Relaxed point defects in Cs2AgHg2Br8 (C2/m)

Each is one defect in a periodic cell, named by the atoms that it adds and removes. Nearby atoms may have rearranged, and its site needn't be the most stable one. Unless it was free, the lattice is the bulk crystal's, which may come from another functional.

One Ag vacancy (Ag5Br48Cs12Hg12, net moment 1 μB), relaxed in r2SCAN+rVV10:
77
Lattice="9.6574 -3.6229 -9.5483 12.3904 7.2464 0.1635 21.32 -0.0026 9.9599" pbc="T T T"
Br 17.095 1.823 -8.131
Br 10.926 -2.145 -8.024
Br 13.846 -0.033 -6.632
Br 19.93 3.66 -6.214
Hg 16.156 0.001 -5.725
Hg 22.175 3.739 -5.188
Br 9.872 -0.201 -4.819
Br 22.183 0.195 -4.661
Br 16.092 3.597 -4.718
Br 18.32 0.029 -4.531
Br 28.437 3.738 -4.549
Br 24.519 3.553 -4.435
Hg 12.038 0.051 -3.63
Hg 24.36 0.144 -3.479
Hg 18.221 3.594 -3.445
Hg 30.623 3.622 -3.384
Br 14.362 0.071 -2.755
Br 26.684 0.053 -2.658
Br 20.535 3.624 -2.465
Br 32.947 3.613 -2.521
Cs 8.01 0.02 -1.675
Cs 14.23 3.695 -1.602
Br 29.497 -1.606 -1.458
Cs 20.406 -0.005 -1.432
Cs 26.609 3.667 -1.377
Cs 32.75 -0.125 -1.292
Br 11.099 1.798 -1.251
Cs 38.98 3.633 -1.303
Br 17.322 -1.802 -1.113
Br 23.501 -1.768 -1.099
Br 17.293 1.821 -1.11
Br 17.304 5.437 -1.137
Br 23.492 1.833 -1.039
Br 29.699 1.873 -1.007
Br 23.527 5.478 -1.04
Br 35.871 1.787 -0.922
Ag 12.388 0.066 0.159
Ag 24.766 0.01 0.303
Ag 18.577 3.632 0.253
Br 12.52 6.86 0.348
Ag 30.961 3.609 0.401
Br 7.473 1.852 1.422
Br 13.651 1.921 1.508
Br 19.843 -1.853 1.605
Br 26.025 -1.824 1.631
Br 26.086 1.792 1.646
Br 19.886 5.464 1.558
Br 19.83 1.849 1.671
Br 32.213 1.767 1.749
Br 26.036 5.513 1.699
Cs 4.42 -0.029 1.776
Cs 10.537 3.702 1.871
Cs 29.146 -0.134 1.962
Cs 16.744 0.022 1.99
Cs 22.972 3.631 2.01
Cs 35.309 3.615 2.161
Br 22.8 0.009 3.042
Br 10.374 0.072 2.977
Br 16.593 3.665 3.068
Br 28.982 3.628 3.277
Hg 12.663 0.032 3.91
Hg 18.914 3.792 3.955
Hg 25.054 0.009 4.072
Hg 31.294 3.702 4.182
Br 18.855 -0.384 4.963
Br 14.826 0.083 5.087
Br 24.997 3.661 5.082
Br 21.106 3.931 5.087
Br 27.26 0.028 5.195
Br 33.467 3.352 5.325
Hg 27.17 3.62 6.252
Hg 20.877 0.219 6.39
Br 23.357 0.002 6.827
Br 29.484 3.594 7.15
Br 26.24 1.816 8.662
Br 32.462 5.365 8.747
Ag 27.502 3.634 10.009
